Relaxed surfaces of MoW2N3 (P4/mmm)

Miller indices refer to the conventional cell with roughly a = 4.1 Å, c = 4.1 Å. A slab's termination, or an adsorbate's site, needn't be the most stable one. Unless it was free, the lattice is the bulk crystal's, which may come from another functional.

A (001) slab with NW2 beyond the crystal's formula (Mo3N10W8), relaxed in r2SCAN:
21
Lattice="4.109 0 0 0 4.109 0 0 0 26.9719" pbc="T T F"
N 0 0 7.026
W 2.054 0 7.474
W 0 2.054 7.474
Mo 2.054 2.054 9.333
N 2.054 0 9.363
N 0 2.054 9.363
N 0 0 11.419
W 2.054 0 11.485
W 0 2.054 11.485
N 2.054 0 13.486
N 0 2.054 13.486
Mo 2.054 2.054 13.486
W 2.054 0 15.487
W 0 2.054 15.487
N 0 0 15.553
N 2.054 0 17.609
N 0 2.054 17.609
Mo 2.054 2.054 17.639
W 2.054 0 19.498
W 0 2.054 19.498
N 0 0 19.946

A (001) slab with MoN2 beyond the crystal's formula (Mo4N11W6), relaxed in r2SCAN:
21
Lattice="4.109 0 0 0 4.109 0 0 0 26.9719" pbc="T T F"
N 2.054 0 7.38
N 0 2.054 7.38
Mo 2.054 2.054 7.455
W 2.054 0 9.326
W 0 2.054 9.326
N 0 0 9.448
N 2.054 0 11.461
N 0 2.054 11.461
Mo 2.054 2.054 11.461
N 0 0 13.486
W 2.054 0 13.486
W 0 2.054 13.486
N 2.054 0 15.511
N 0 2.054 15.511
Mo 2.054 2.054 15.511
N 0 0 17.524
W 2.054 0 17.646
W 0 2.054 17.646
Mo 2.054 2.054 19.517
N 2.054 0 19.592
N 0 2.054 19.592

A (001) slab with Mo2N2 beyond the crystal's formula (Mo8N20W12), relaxed in r2SCAN:
40
Lattice="5.811 0 0 0 5.811 0 0 0 26.9719" pbc="T T F"
N 1.453 1.453 7.253
N 4.358 1.453 7.306
N 1.453 4.358 7.306
Mo 2.75 0.155 7.436
Mo 0.155 2.75 7.436
W 4.358 1.453 9.305
W 1.453 4.358 9.305
W 1.453 1.453 9.436
N 2.915 2.915 9.423
N 5.802 5.802 9.423
W 4.358 4.358 9.552
N 1.453 1.453 11.435
N 4.358 1.453 11.438
N 1.453 4.358 11.438
Mo 2.894 0.011 11.466
Mo 0.011 2.894 11.466
N 4.358 4.358 11.453
N 0 0 13.486
W 1.453 1.453 13.472
W 4.358 1.453 13.486
N 2.905 2.905 13.486
W 1.453 4.358 13.486
W 4.358 4.358 13.5
N 1.453 1.453 15.519
N 4.358 1.453 15.534
Mo 5.8 2.917 15.505
N 1.453 4.358 15.534
N 4.358 4.358 15.537
Mo 2.917 5.8 15.505
W 1.453 1.453 17.42
N 0.009 0.009 17.549
N 2.896 2.896 17.549
W 4.358 4.358 17.536
W 4.358 1.453 17.667
W 1.453 4.358 17.667
Mo 5.656 3.061 19.536
Mo 3.061 5.656 19.536
N 4.358 1.453 19.666
N 1.453 4.358 19.666
N 4.358 4.358 19.718
